Relaxed structures from a DFT study of H2O2 adsorbed on amorphous Si3N4 with 4.3 NH2 and 4.3 NH per nm²

They can include metastable forms and reference structures, such as a clean host or a free molecule. Learned potentials proposed many of the starting structures, and made any amorphous part.

A slab (H30N46O2Si31), relaxed in r2SCAN+rVV10 with the first 39 atoms held:
109
Lattice="10.7284 0 0 0.5929 10.8538 0 0 0 26" pbc="T T F"
H 2.188 4.547 5
H 5.754 2.33 5.18
H 10.494 4.261 5.169
H 3.997 7.335 5.398
H 6.981 8.052 5.417
H 3.483 2.948 5.589
H 6.258 10.457 5.727
H 5.228 4.859 5.786
Si 1.007 4.577 5.898
H 1.956 8.568 6.009
H 10.335 1.802 6.179
N 3.734 6.919 6.282
Si 5.192 1.868 6.478
N 3.711 2.662 6.536
N 8.811 6.255 6.483
H 2.967 10.382 6.474
N 5.474 0.144 6.553
H 8.732 0.884 6.606
H 11.187 8.916 6.608
N 0.959 6.191 6.706
Si 7.428 7.49 6.714
N 8.138 0.096 6.828
Si 4.791 5.75 6.882
Si 2.231 7.385 6.867
N 10.335 8.554 7.019
N 1.193 3.546 7.276
Si 10.277 6.88 7.401
N 3.258 10.443 7.433
Si 10.619 2.415 7.501
N 6.178 6.616 7.522
Si 6.697 0.455 7.707
N 6.376 2.136 7.84
Si 2.889 3.427 7.774
Si 9.291 9.658 7.783
Si 8.696 4.95 7.914
N 7.897 8.588 7.904
N 9.094 3.269 7.985
N 3.942 4.813 8.137
N 2.371 7.853 8.543
Si 2.263 0.795 8.618
N 0.541 1.138 8.562
Si 3.484 9.263 8.626
Si 7.494 3.03 8.841
N 9.8 5.966 8.786
N 7.276 4.744 8.894
N 3.078 2.264 9
N 4.983 8.638 8.978
Si 6.64 8.928 9.034
Si 6.421 6.201 9.214
N 7.106 10.536 9.34
N 9.649 10.52 9.314
Si 3.919 5.089 9.82
N 3.422 10.555 9.809
Si 10.528 0.264 9.898
Si 1.971 7.07 10.106
N 6.996 7.607 10.121
N 4.998 6.289 10.215
N 2.301 5.345 10.296
Si 10.032 5.747 10.447
N 7.781 2.461 10.459
Si 8.426 10.338 10.51
Si 3.659 2.453 10.624
N 4.647 3.796 10.608
Si 4.742 7.955 10.593
N 0.972 9.674 10.608
N 10.518 4.107 10.809
N 0.389 7.047 10.765
N 4.736 1.268 11.236
N 3.056 7.979 11.156
N 10.481 1.356 11.269
Si 9.42 2.769 11.274
Si 4.374 10.709 11.266
Si 1.444 4.247 11.375
Si 10.641 8.572 11.423
N 8.965 8.858 11.359
H 4.979 4.101 11.518
N 8.732 6.037 11.517
Si 6.44 1.778 11.554
N 2.227 2.704 11.587
Si 7.91 7.517 11.561
N 5.256 9.287 11.588
Si 2.149 9.367 11.843
N 7.374 0.385 11.891
Si 1.267 1.401 12.229
H 8.55 5.31 12.203
N 2.938 10.838 12.316
H 5.814 9.139 12.424
H 3.884 6.549 12.563
H 7.878 10.689 12.734
N 6.199 2.795 12.906
N 8.983 3.227 12.887
N 0.866 8.805 12.874
N 1.454 4.923 12.999
O 4.471 5.89 12.989
N 7.025 7.66 13.035
H 6.775 3.597 13.103
H 0.893 5.764 13.085
H 6.275 6.997 13.224
H 5.279 2.874 13.309
H 8.411 2.563 13.397
H 9.813 3.394 13.444
H 0.977 8.151 13.634
H 1.102 4.231 13.658
N 0.777 1.851 13.829
H 2.934 5.289 13.887
H 7.592 7.772 13.865
H 10.71 1.323 14.168
O 3.786 5.66 14.252
H 1.525 1.746 14.505

A slab (H30N46O2Si31), relaxed in r2SCAN+rVV10 with the first 39 atoms held:
109
Lattice="10.7284 0 0 0.5929 10.8538 0 0 0 26" pbc="T T F"
H 2.188 4.547 5
H 5.754 2.33 5.18
H 10.494 4.261 5.169
H 3.997 7.335 5.398
H 6.981 8.052 5.417
H 3.483 2.948 5.589
H 6.258 10.457 5.727
H 5.228 4.859 5.786
Si 1.007 4.577 5.898
H 1.956 8.568 6.009
H 10.335 1.802 6.179
N 3.734 6.919 6.282
Si 5.192 1.868 6.478
N 3.711 2.662 6.536
N 8.811 6.255 6.483
H 2.967 10.382 6.474
N 5.474 0.144 6.553
H 8.732 0.884 6.606
H 11.187 8.916 6.608
N 0.959 6.191 6.706
Si 7.428 7.49 6.714
N 8.138 0.096 6.828
Si 4.791 5.75 6.882
Si 2.231 7.385 6.867
N 10.335 8.554 7.019
N 1.193 3.546 7.276
Si 10.277 6.88 7.401
N 3.258 10.443 7.433
Si 10.619 2.415 7.501
N 6.178 6.616 7.522
Si 6.697 0.455 7.707
N 6.376 2.136 7.84
Si 2.889 3.427 7.774
Si 9.291 9.658 7.783
Si 8.696 4.95 7.914
N 7.897 8.588 7.904
N 9.094 3.269 7.985
N 3.942 4.813 8.137
N 2.371 7.853 8.543
Si 2.256 0.797 8.611
N 0.537 1.139 8.563
Si 3.483 9.26 8.633
Si 7.495 3.031 8.837
N 9.805 5.957 8.789
N 7.27 4.739 8.883
N 3.075 2.263 8.993
N 4.98 8.641 9.027
Si 6.645 8.91 9.044
Si 6.429 6.201 9.217
N 7.103 10.528 9.343
N 9.646 10.519 9.317
Si 3.912 5.107 9.818
N 3.405 10.562 9.809
Si 10.524 0.266 9.901
Si 1.954 7.073 10.106
N 7.052 7.582 10.09
N 5.012 6.284 10.242
N 2.285 5.35 10.263
N 7.777 2.467 10.462
Si 10.025 5.744 10.456
Si 8.423 10.335 10.51
Si 3.65 2.453 10.612
N 4.631 3.802 10.607
Si 4.707 7.938 10.635
N 0.961 9.681 10.618
N 11.098 7.059 10.769
N 10.523 4.117 10.856
N 4.74 1.267 11.191
N 3.033 7.99 11.15
Si 4.388 10.703 11.235
N 10.48 1.355 11.274
Si 9.425 2.774 11.289
Si 1.468 4.269 11.403
Si 10.622 8.581 11.437
N 8.941 8.865 11.381
Si 6.438 1.761 11.533
H 5.032 4.099 11.486
N 8.691 6.001 11.499
N 2.225 2.696 11.575
Si 7.903 7.501 11.563
N 5.281 9.278 11.595
Si 2.141 9.36 11.842
N 7.396 0.398 11.895
Si 1.267 1.409 12.225
H 8.633 5.345 12.27
N 2.96 10.826 12.323
H 5.487 9.144 12.577
H 7.832 10.673 12.708
N 8.972 3.167 12.923
N 0.855 8.826 12.882
N 6.149 2.683 12.969
N 1.648 4.992 12.951
N 7.042 7.528 13.049
H 1.407 5.966 13.056
H 5.202 2.962 13.181
H 6.831 3.364 13.276
H 8.559 2.381 13.416
H 9.809 3.41 13.447
H 6.861 6.665 13.538
H 0.937 8.196 13.666
H 7.136 8.292 13.699
N 0.817 1.852 13.832
H 1.39 4.451 13.764
H 3.252 0.225 13.95
H 5.513 0.993 14.013
O 5.133 0.116 14.221
H 0.097 1.272 14.245
H 1.602 1.888 14.474
O 3.818 0.493 14.716
